Relaxed structures from a DFT study of these cases:
- a Si vacancy with added 2 H near the interface of Si3N4 on Si(001)
- a Si vacancy near the interface of Si3N4 on Si(001)

They can include metastable forms and reference structures, such as a clean host or a free molecule. Learned potentials proposed many of the starting structures, and made any amorphous part.

A periodic cell (H18N72Si162), relaxed in r2SCAN:
252
Lattice="11.5491 0 0 0 11.5491 0 0.5542 0.4135 28.1478" pbc="T T T"
N 6.858 3.531 0.03
N 11.403 5.029 0.081
Si 6.571 8.949 0.052
N 6.562 10.637 0.126
H 0.114 5.988 0.278
N 4.037 3.941 0.461
N 4.158 0.217 0.571
Si 9.717 0.457 0.803
Si 9.928 4.552 0.98
Si 9.727 8.465 0.972
Si 2.478 3.469 1.149
Si 5.639 3.802 1.219
Si 2.548 11.523 1.244
Si 2.807 7.731 1.34
Si 5.646 11.414 1.417
Si 5.207 7.835 1.55
Si 9.963 2.366 2.228
Si 2.118 5.67 2.36
Si 9.766 6.384 2.377
Si 5.877 5.809 2.518
Si 9.628 10.201 2.487
Si 5.984 1.919 2.586
Si 2.153 9.642 2.591
Si 2.26 1.811 2.711
Si 5.71 9.679 2.937
Si 8.027 2.161 3.738
Si 0.168 6.052 3.719
Si 0.19 2.144 3.805
Si 7.868 6.047 3.776
Si 0.083 9.879 3.789
Si 3.959 5.772 3.901
Si 7.82 9.848 3.96
Si 4.136 1.93 4.067
Si 3.834 9.733 4.233
Si 0.161 4.106 5.131
Si 7.915 4.079 5.13
Si 0.143 0.221 5.218
Si 7.879 0.267 5.241
Si 0.134 7.919 5.17
Si 7.839 7.882 5.247
Si 4.032 3.927 5.316
Si 3.934 7.698 5.337
Si 3.988 0.12 5.509
Si 9.803 4.061 6.545
Si 9.783 0.179 6.633
Si 2.044 4.029 6.578
Si 6.006 4.03 6.576
Si 1.996 7.838 6.625
Si 5.924 7.832 6.612
Si 9.768 7.851 6.594
Si 1.993 0.197 6.706
Si 5.997 0.183 6.702
Si 5.953 2.146 7.997
Si 2.013 2.152 8
Si 9.775 2.156 7.95
Si 2.026 5.927 7.978
Si 5.954 5.928 7.979
Si 9.768 5.937 7.99
Si 5.956 9.747 7.988
Si 2.034 9.755 7.987
Si 9.762 9.767 7.993
Si 3.982 2.155 9.308
Si 3.991 5.959 9.289
Si 3.996 9.75 9.298
Si 7.868 2.152 9.36
Si 11.659 2.159 9.366
Si 7.835 5.912 9.39
Si 11.684 5.933 9.367
Si 7.838 9.745 9.399
Si 11.685 9.736 9.373
Si 3.979 0.156 10.565
Si 11.671 0.177 10.625
Si 7.832 0.205 10.67
Si 3.963 4.086 10.684
Si 3.998 7.836 10.715
Si 7.786 4.018 10.826
Si 11.674 4.065 10.771
Si 7.841 7.806 10.787
Si 11.718 7.816 10.785
Si 2.072 0.23 11.918
Si 5.85 0.235 11.968
Si 9.77 11.687 11.994
Si 9.758 4.045 12.13
Si 2.087 4.085 12.098
Si 5.881 7.799 12.144
Si 9.782 7.777 12.139
Si 5.773 3.979 12.179
Si 2.126 7.848 12.164
Si 9.788 2.05 13.329
Si 2.43 2.107 13.275
Si 2.107 9.907 13.335
Si 5.955 9.858 13.284
Si 9.798 9.764 13.366
Si 5.402 2.006 13.491
Si 2.143 5.93 13.641
Si 5.834 5.877 13.623
Si 9.784 5.904 13.62
Si 0.353 2.03 14.524
Si 7.663 1.975 14.494
Si 4.068 10.203 14.602
Si 7.858 9.745 14.674
Si 11.732 9.809 14.702
Si 7.789 5.821 14.944
Si 11.758 5.931 15.004
Si 4.01 6.034 15.223
Si 7.856 11.716 15.936
Si 4.144 8.357 15.963
Si 11.718 11.766 15.991
Si 4.189 0.553 16.062
Si 7.82 3.687 16.055
Si 11.741 3.771 16.065
Si 7.778 7.863 16.138
Si 11.849 8.008 16.234
H 9.6 9.802 17.137
Si 9.73 0.678 17.243
Si 9.793 3.134 17.25
Si 9.748 8.313 17.295
Si 2.087 0.301 17.362
Si 3.994 4.264 17.412
Si 2.375 8.73 17.37
Si 6.05 11.666 17.422
Si 5.937 8.554 17.464
Si 6.184 3.166 17.683
Si 1.771 3.311 17.759
N 6.131 10.112 18.249
N 2.163 10.298 18.237
N 6.337 1.522 18.493
N 1.64 1.655 18.493
N 2.778 7.441 18.511
N 5.662 7.346 18.697
H 6.399 6.652 18.788
N 9.809 3.986 18.858
N 1.285 4.557 18.934
H 11.582 7.202 18.878
H 6.913 10.073 18.915
N 6.696 4.327 18.954
N 4.012 5.043 19.248
Si 4.181 6.86 19.357
N 11.165 9.9 19.416
Si 9.958 11.166 19.372
Si 1.357 7.357 19.502
Si 9.852 8.72 19.602
Si 8.257 4.06 19.682
Si 11.306 4.25 19.758
Si 1.279 10.177 19.758
Si 0.798 1.373 20.049
N 8.787 10.086 20.117
N 10.688 0.873 20.227
Si 6.461 1.666 20.231
Si 5.416 4.266 20.163
Si 2.407 4.896 20.249
H 10.062 1.651 20.402
N 1.665 8.751 20.511
N 7.852 2.619 20.636
N 5.132 2.691 20.695
N 0.525 2.938 20.654
N 1.737 6.352 20.788
N 1.614 11.544 20.803
H 4.046 10.287 20.85
N 9.324 7.767 20.98
H 6.19 8.732 20.959
N 8.41 5.051 21.095
N 4.143 7.126 21.123
N 10.961 5.07 21.271
N 6.024 0.557 21.519
H 6.518 5.809 21.525
Si 2.582 7.736 21.501
N 5.774 5.126 21.596
Si 8.387 9.227 21.593
Si 9.612 6.16 21.685
N 6.656 9.22 21.723
N 3.115 4.38 21.752
N 4.016 10.394 21.867
Si 11.269 3.491 22.045
Si 8.329 3.591 22.004
Si 4.914 1.784 22.158
Si 4.292 5.703 22.19
Si 2.677 11.471 22.217
N 3.198 1.575 22.347
Si 5.73 10.565 22.293
N 9.811 2.778 22.39
H 11.607 8.783 22.495
Si 2.53 3.104 22.807
H 11.043 11.57 22.798
N 11.328 7.975 23.04
N 2.439 8.08 23.092
N 0.851 3.047 23.207
N 8.989 9.541 23.23
N 9.312 6.418 23.421
N 8.009 3.808 23.71
N 5.463 2.026 23.813
Si 9.84 8.085 23.832
N 2.124 10.838 23.795
N 10.916 11.522 23.809
N 8.244 0.941 23.859
Si 9.125 2.41 23.909
N 4.245 5.942 23.89
Si 1.13 7.431 23.916
N 6.077 10.812 24.001
N 1.386 5.787 24.061
H 4.464 7.921 24.224
Si 9.252 11.079 24.182
N 3.118 3.534 24.337
Si 2.694 9.247 24.305
Si 6.609 0.873 24.445
H 0.623 5.274 24.496
Si 8.412 5.326 24.483
Si 2.847 5.201 24.731
N 4.325 8.819 24.678
Si 12.006 2.746 24.832
Si 0.826 11.54 24.769
N 7.061 6.299 24.882
Si 5.513 5.64 25.011
N 10.301 2.509 25.072
Si 4.486 2.792 25.061
N 1.428 8.432 25.311
Si 5.578 9.763 25.288
N 1.319 1.49 25.522
N 10.118 8.398 25.553
N 5.251 4.139 25.782
N 11.966 4.094 25.883
N 8.828 10.835 25.857
N 9.128 4.878 26.015
N 11.919 10.712 26.141
N 6.589 1.001 26.187
N 3.939 1.734 26.309
Si 10.329 3.723 26.25
N 6.996 8.838 26.279
Si 11.687 9.035 26.258
Si 6.782 7.075 26.442
Si 8.836 9.222 26.358
N 2.827 5.335 26.468
N 4.753 10.577 26.511
N 5.202 6.52 26.556
Si 2.32 1.72 26.94
Si 5.045 0.63 26.999
H 4.052 10.031 26.994
Si 8.013 11.936 27.035
Si 4.452 5.062 27.065
Si 1.427 4.58 27.151
H 10.304 3.253 27.632
Si 8.59 5.077 27.685
N 7.8 6.579 27.686
Si 12.008 11.078 27.823
N 9.045 1.332 27.897
N 2.065 3.187 27.93
N 11.613 9.248 28.024
N 2.046 11.888 27.993
H 7.752 2.976 28.128
H 8.39 7.308 28.079
H 2.981 8.325 28.056
N 8.852 8.998 28.065

A periodic cell (H18N72Si162, charge -2, net moment 2 μB), relaxed in r2SCAN:
252
Lattice="11.5491 0 0 0 11.5491 0 0.5542 0.4135 28.1478" pbc="T T T"
N 6.861 3.533 0.025
N 11.403 5.031 0.075
Si 6.572 8.949 0.051
N 6.567 10.637 0.124
H 0.129 5.983 0.284
N 4.041 3.939 0.456
N 4.165 0.222 0.57
Si 9.72 0.46 0.796
Si 9.93 4.561 0.981
Si 9.727 8.465 0.971
Si 2.482 3.47 1.144
Si 5.642 3.806 1.215
Si 2.555 11.526 1.242
Si 2.82 7.74 1.331
Si 5.654 11.42 1.415
Si 5.215 7.841 1.552
Si 9.972 2.375 2.219
Si 2.131 5.678 2.347
Si 9.776 6.395 2.374
Si 5.888 5.815 2.512
Si 9.637 10.21 2.476
Si 5.993 1.929 2.58
Si 2.17 9.651 2.584
Si 2.272 1.819 2.705
Si 5.722 9.688 2.934
Si 8.037 2.182 3.727
Si 0.188 6.072 3.703
Si 0.205 2.168 3.791
Si 7.878 6.064 3.771
Si 0.102 9.903 3.771
Si 3.97 5.788 3.895
Si 7.832 9.866 3.954
Si 4.146 1.949 4.062
Si 3.847 9.751 4.229
Si 0.184 4.13 5.117
Si 7.934 4.1 5.124
Si 0.167 7.944 5.143
Si 0.167 0.247 5.197
Si 7.895 0.292 5.226
Si 7.859 7.902 5.24
Si 4.048 3.947 5.313
Si 3.951 7.718 5.332
Si 4.006 0.141 5.502
Si 9.831 4.093 6.531
Si 9.809 0.215 6.6
Si 2.061 4.055 6.575
Si 6.025 4.056 6.571
Si 2.015 7.866 6.62
Si 5.941 7.858 6.605
Si 9.811 7.881 6.557
Si 2.011 0.224 6.695
Si 6.016 0.21 6.69
Si 9.811 2.185 7.928
Si 9.806 9.804 7.935
Si 2.036 2.176 7.995
Si 5.979 2.171 7.989
Si 2.047 5.957 7.975
Si 5.976 5.958 7.973
Si 9.813 5.982 7.96
Si 2.058 9.788 7.98
Si 5.98 9.777 7.977
Si 4.007 2.182 9.301
Si 7.91 2.186 9.332
Si 4.009 5.99 9.288
Si 7.887 5.974 9.345
Si 4.018 9.796 9.296
Si 7.902 9.777 9.335
Si 11.684 2.187 9.364
Si 11.71 5.962 9.37
Si 11.697 9.786 9.351
Si 4.015 0.198 10.581
Si 7.895 0.214 10.608
Si 11.714 0.211 10.637
Si 3.997 4.109 10.678
Si 4.014 7.881 10.704
Si 7.874 7.871 10.747
Si 7.862 4.088 10.757
Si 11.724 4.086 10.779
Si 11.724 7.873 10.756
Si 5.946 0.29 11.909
Si 2.109 0.287 11.953
Si 9.797 11.716 11.985
Si 2.133 4.083 12.12
Si 5.883 4.073 12.077
Si 9.793 4.063 12.121
Si 9.796 7.802 12.127
Si 2.117 7.906 12.13
Si 5.92 7.894 12.108
Si 5.578 2.118 13.345
Si 9.793 2.07 13.345
Si 2.125 9.948 13.346
Si 5.934 9.951 13.291
Si 2.444 2.125 13.385
Si 9.798 9.787 13.358
Si 5.858 5.971 13.524
Si 9.796 5.915 13.616
Si 2.155 5.996 13.562
Si 0.326 2.027 14.531
Si 7.688 2.007 14.475
Si 7.849 9.775 14.663
Si 11.73 9.817 14.698
Si 4.055 10.337 14.659
Si 7.771 5.833 14.915
Si 11.791 5.918 14.982
Si 4.02 6.104 15.053
Si 4.12 8.393 15.893
Si 7.8 11.738 15.935
Si 11.705 11.757 16.011
Si 7.779 3.698 16.067
Si 11.768 3.756 16.091
Si 7.756 7.874 16.113
Si 4.055 0.695 16.167
Si 11.846 7.991 16.216
Si 9.696 0.676 17.24
Si 9.78 3.143 17.24
H 9.603 9.789 17.152
Si 9.733 8.295 17.273
Si 3.979 4.131 17.442
Si 5.892 8.537 17.429
Si 2.368 8.695 17.366
Si 5.968 11.667 17.42
Si 2.067 11.79 17.41
Si 6.131 3.113 17.706
Si 1.796 3.229 17.805
N 6.079 10.092 18.223
N 2.119 10.23 18.274
N 6.362 1.471 18.527
N 1.558 1.581 18.54
N 2.761 7.41 18.518
H 6.353 6.592 18.689
N 5.643 7.32 18.672
N 9.795 3.967 18.873
H 11.567 7.164 18.887
H 6.87 10.057 18.878
N 6.687 4.295 18.972
N 1.282 4.503 18.966
N 4.005 5.02 19.318
Si 4.171 6.82 19.345
N 11.121 9.877 19.442
Si 9.912 11.146 19.375
Si 1.345 7.318 19.506
Si 9.818 8.693 19.587
Si 8.242 4.035 19.691
Si 11.297 4.213 19.767
Si 1.237 10.132 19.775
Si 0.732 1.322 20.076
N 8.735 10.049 20.104
Si 6.459 1.637 20.245
Si 5.403 4.238 20.17
N 10.623 0.818 20.297
Si 2.416 4.865 20.255
H 10.002 1.603 20.464
N 1.623 8.709 20.536
N 7.842 2.597 20.666
N 5.128 2.662 20.716
N 0.475 2.889 20.676
N 1.735 6.318 20.798
N 1.567 11.498 20.837
H 4.022 10.24 20.863
N 9.31 7.745 20.988
H 6.162 8.689 20.989
N 8.396 5.033 21.109
N 4.141 7.111 21.129
N 10.951 5.05 21.284
N 6.016 0.531 21.542
H 6.506 5.777 21.538
Si 2.572 7.703 21.501
N 5.768 5.087 21.623
Si 8.364 9.202 21.584
Si 9.6 6.137 21.684
N 6.633 9.186 21.745
N 3.095 4.354 21.78
N 3.998 10.371 21.878
Si 8.307 3.58 22.019
Si 11.25 3.476 22.058
Si 4.899 1.76 22.163
Si 4.284 5.68 22.187
Si 2.654 11.446 22.217
Si 5.712 10.541 22.298
N 3.182 1.548 22.365
N 9.791 2.778 22.422
H 11.6 8.725 22.436
Si 2.514 3.082 22.818
H 11.035 11.564 22.797
N 11.322 7.965 23.047
N 2.435 8.059 23.097
N 0.834 3.031 23.223
N 8.976 9.53 23.227
N 9.303 6.408 23.426
N 7.987 3.799 23.734
N 5.451 2.011 23.822
Si 9.83 8.077 23.823
N 2.116 10.82 23.808
N 10.908 11.515 23.809
N 8.232 0.93 23.866
Si 9.106 2.405 23.928
N 4.234 5.93 23.894
Si 1.121 7.418 23.917
N 6.064 10.796 24.01
N 1.373 5.773 24.071
H 4.455 7.908 24.235
Si 9.244 11.067 24.174
Si 2.684 9.229 24.305
Si 6.597 0.858 24.443
N 3.104 3.517 24.351
H 0.609 5.257 24.497
Si 8.404 5.32 24.485
Si 2.839 5.186 24.728
N 4.314 8.803 24.693
Si 11.989 2.728 24.841
Si 0.818 11.526 24.768
N 7.053 6.293 24.887
Si 5.505 5.63 25.007
N 10.284 2.493 25.094
Si 4.479 2.783 25.062
N 1.42 8.414 25.317
Si 5.567 9.752 25.294
N 1.308 1.475 25.529
N 10.111 8.388 25.551
N 5.246 4.131 25.783
N 11.956 4.078 25.893
N 8.825 10.826 25.855
N 9.129 4.881 26.019
N 11.912 10.7 26.142
N 6.585 0.992 26.187
N 3.935 1.724 26.311
Si 10.319 3.717 26.259
N 6.991 8.831 26.282
Si 11.68 9.024 26.257
Si 6.773 7.069 26.442
Si 8.832 9.214 26.354
N 2.822 5.328 26.468
N 4.752 10.567 26.523
N 5.196 6.513 26.556
Si 2.317 1.712 26.939
Si 5.045 0.623 27
H 4.044 10.028 27.003
Si 8.014 11.93 27.03
Si 1.424 4.573 27.15
Si 4.447 5.057 27.061
H 10.288 3.26 27.645
Si 8.592 5.081 27.687
N 7.795 6.579 27.686
Si 12.008 11.071 27.821
N 9.045 1.33 27.889
N 2.066 3.181 27.929
H 2.996 8.341 28.047
N 11.613 9.24 28.023
N 2.049 11.881 27.993
H 7.753 2.978 28.123
H 8.38 7.31 28.08
N 8.852 8.994 28.062

A periodic cell (H18N72Si162, charge -3, net moment 1 μB), relaxed in r2SCAN:
252
Lattice="11.5491 0 0 0 11.5491 0 0.5542 0.4135 28.1478" pbc="T T T"
N 6.862 3.547 0.014
Si 6.571 8.961 0.046
N 11.402 5.044 0.075
N 6.562 10.648 0.119
H 0.133 5.993 0.293
N 4.04 3.943 0.447
N 4.16 0.228 0.566
Si 9.715 0.469 0.793
Si 9.928 4.578 0.984
Si 9.726 8.476 0.968
Si 2.482 3.476 1.139
Si 5.64 3.81 1.205
Si 2.55 11.528 1.238
Si 2.824 7.741 1.321
Si 5.648 11.424 1.412
Si 5.214 7.845 1.54
Si 9.974 2.387 2.21
Si 2.134 5.68 2.334
Si 9.78 6.411 2.372
Si 5.888 5.816 2.499
Si 9.638 10.222 2.472
Si 5.992 1.931 2.566
Si 2.164 9.646 2.573
Si 2.27 1.82 2.692
Si 5.72 9.686 2.926
Si 8.037 2.177 3.706
Si 0.194 6.062 3.691
Si 0.205 2.161 3.774
Si 7.877 6.056 3.753
Si 0.1 9.888 3.764
Si 3.97 5.784 3.88
Si 7.833 9.854 3.94
Si 4.145 1.945 4.043
Si 3.843 9.737 4.218
Si 0.196 4.12 5.101
Si 7.935 4.089 5.105
Si 0.179 7.923 5.14
Si 0.171 0.239 5.18
Si 7.899 0.284 5.205
Si 7.857 7.886 5.229
Si 4.049 3.938 5.298
Si 3.95 7.703 5.325
Si 4.008 0.134 5.481
Si 9.838 4.071 6.498
Si 9.813 7.84 6.54
Si 9.816 0.205 6.577
Si 2.067 4.032 6.566
Si 6.026 4.042 6.552
Si 2.021 7.837 6.622
Si 5.939 7.836 6.596
Si 2.015 0.206 6.678
Si 6.019 0.199 6.668
Si 9.82 2.178 7.9
Si 9.818 5.935 7.945
Si 9.811 9.777 7.881
Si 2.049 2.155 7.982
Si 5.984 2.158 7.971
Si 2.058 5.924 7.971
Si 5.975 5.929 7.962
Si 2.069 9.771 7.958
Si 5.982 9.765 7.951
Si 4.017 2.154 9.291
Si 7.922 2.179 9.306
Si 11.688 2.174 9.339
Si 4.016 5.945 9.292
Si 7.889 5.933 9.328
Si 7.919 9.746 9.283
Si 11.691 9.746 9.298
Si 4.025 9.775 9.28
Si 11.717 5.917 9.357
Si 7.931 0.187 10.54
Si 4.025 0.18 10.577
Si 11.68 0.173 10.563
Si 4.009 4.058 10.698
Si 7.903 7.846 10.694
Si 11.711 7.843 10.711
Si 4.022 7.854 10.676
Si 7.859 4.057 10.768
Si 11.748 4.051 10.794
Si 6.007 0.209 11.842
Si 2.053 0.194 11.87
Si 5.959 7.838 12.028
Si 9.801 11.68 11.955
Si 5.876 4.073 12.121
Si 9.802 4.064 12.117
Si 2.099 7.845 12.062
Si 9.799 7.782 12.103
Si 2.164 4.074 12.168
Si 5.977 9.871 13.208
Si 2.163 2.01 13.349
Si 5.87 2.027 13.321
Si 9.808 2.047 13.296
Si 9.792 9.765 13.342
Si 2.084 9.871 13.265
Si 5.846 6.005 13.53
Si 9.812 5.916 13.617
Si 2.203 6.019 13.58
Si 4.052 10.419 14.433
Si 7.843 1.996 14.552
Si 11.745 2.01 14.611
Si 4.027 1.327 14.674
Si 7.843 9.757 14.655
Si 11.726 9.786 14.677
Si 7.778 5.844 14.903
Si 11.816 5.913 14.978
Si 4.049 6.222 15.087
Si 4.116 8.567 15.856
Si 7.782 11.704 15.963
Si 11.673 11.701 16.021
Si 7.837 3.732 16.092
Si 11.807 3.775 16.131
Si 7.753 7.88 16.12
Si 11.858 7.987 16.218
Si 3.987 1.698 17.019
H 9.613 9.791 17.148
Si 9.687 0.674 17.275
Si 9.814 3.169 17.255
Si 9.74 8.296 17.273
Si 5.873 8.58 17.419
Si 2.381 8.735 17.372
Si 1.988 0.297 17.493
Si 5.967 11.752 17.519
Si 6.21 2.998 17.71
Si 1.834 3.095 17.834
N 6.019 10.13 18.225
N 2.117 10.259 18.29
N 2.783 7.446 18.501
N 6.655 1.41 18.616
N 1.284 1.517 18.59
H 6.313 6.586 18.564
N 5.642 7.347 18.642
N 9.8 3.969 18.888
H 11.597 7.169 18.87
H 6.749 10.091 18.945
N 6.678 4.261 18.953
N 1.336 4.43 18.977
Si 4.184 6.8 19.335
N 4.03 5.066 19.408
Si 9.87 11.16 19.425
Si 1.374 7.329 19.494
N 11.104 9.908 19.463
Si 9.811 8.707 19.585
Si 8.237 4.044 19.705
Si 11.326 4.203 19.772
Si 1.226 10.145 19.796
Si 5.376 4.242 20.14
N 8.693 10.036 20.084
Si 0.599 1.296 20.165
Si 2.484 4.868 20.224
Si 6.527 1.643 20.304
N 10.507 0.777 20.463
N 1.625 8.716 20.536
H 9.888 1.558 20.663
N 5.133 2.636 20.676
N 7.853 2.646 20.738
N 0.41 2.876 20.715
N 1.772 6.322 20.77
H 4.009 10.236 20.879
N 1.52 11.5 20.882
N 9.315 7.767 20.99
N 8.397 5.08 21.105
N 4.178 7.155 21.144
H 6.11 8.626 21.084
N 10.967 5.084 21.277
H 6.519 5.737 21.547
Si 2.596 7.708 21.493
N 6.034 0.538 21.575
N 5.782 5.046 21.637
Si 8.346 9.205 21.58
Si 9.614 6.163 21.678
N 3.087 4.356 21.793
N 6.618 9.19 21.766
N 3.992 10.397 21.888
Si 4.887 1.772 22.149
Si 11.242 3.528 22.084
Si 8.288 3.655 22.058
Si 4.298 5.681 22.169
Si 2.641 11.462 22.233
Si 5.706 10.552 22.314
N 3.171 1.56 22.37
H 11.603 8.732 22.416
N 9.777 2.869 22.474
Si 2.505 3.098 22.825
H 11.025 11.584 22.797
N 11.32 7.987 23.042
N 2.429 8.074 23.09
N 0.824 3.051 23.239
N 8.972 9.556 23.218
N 9.304 6.432 23.425
N 5.441 2.029 23.815
N 7.955 3.839 23.773
Si 9.828 8.103 23.815
N 2.114 10.833 23.824
N 10.902 11.537 23.811
N 8.226 0.961 23.87
N 4.237 5.94 23.886
Si 1.118 7.431 23.908
Si 9.084 2.446 23.955
N 6.059 10.812 24.023
N 1.369 5.789 24.073
H 4.453 7.92 24.228
Si 9.237 11.094 24.169
Si 2.68 9.238 24.303
Si 6.587 0.878 24.439
N 3.095 3.529 24.361
H 0.61 5.275 24.511
Si 8.404 5.357 24.499
Si 2.84 5.203 24.72
N 4.311 8.814 24.691
Si 0.81 11.54 24.772
Si 11.973 2.742 24.851
N 7.05 6.325 24.892
Si 5.505 5.646 25.001
N 10.267 2.508 25.12
Si 4.475 2.799 25.059
N 1.415 8.425 25.312
Si 5.561 9.763 25.299
N 1.296 1.488 25.534
N 10.106 8.408 25.544
N 5.246 4.147 25.78
N 8.817 10.844 25.849
N 11.95 4.094 25.899
N 9.137 4.921 26.029
N 11.902 10.712 26.142
N 6.578 1.01 26.186
N 3.932 1.736 26.309
Si 10.315 3.745 26.27
N 6.986 8.849 26.283
Si 11.677 9.034 26.253
Si 8.828 9.233 26.347
Si 6.765 7.088 26.447
N 2.819 5.344 26.465
N 4.744 10.578 26.524
N 5.19 6.528 26.556
Si 2.313 1.724 26.936
Si 8.007 0.397 27.026
Si 5.039 0.636 26.997
H 4.038 10.041 27.01
Si 1.424 4.588 27.149
Si 4.444 5.069 27.056
H 10.277 3.29 27.657
Si 8.59 5.107 27.694
N 7.784 6.599 27.694
Si 12.004 11.08 27.821
N 9.042 1.342 27.886
N 2.064 3.192 27.923
H 2.994 8.344 28.037
N 11.614 9.246 28.02
N 2.045 11.891 27.987
H 7.758 2.994 28.108
H 8.373 7.331 28.08
N 8.852 9.011 28.055
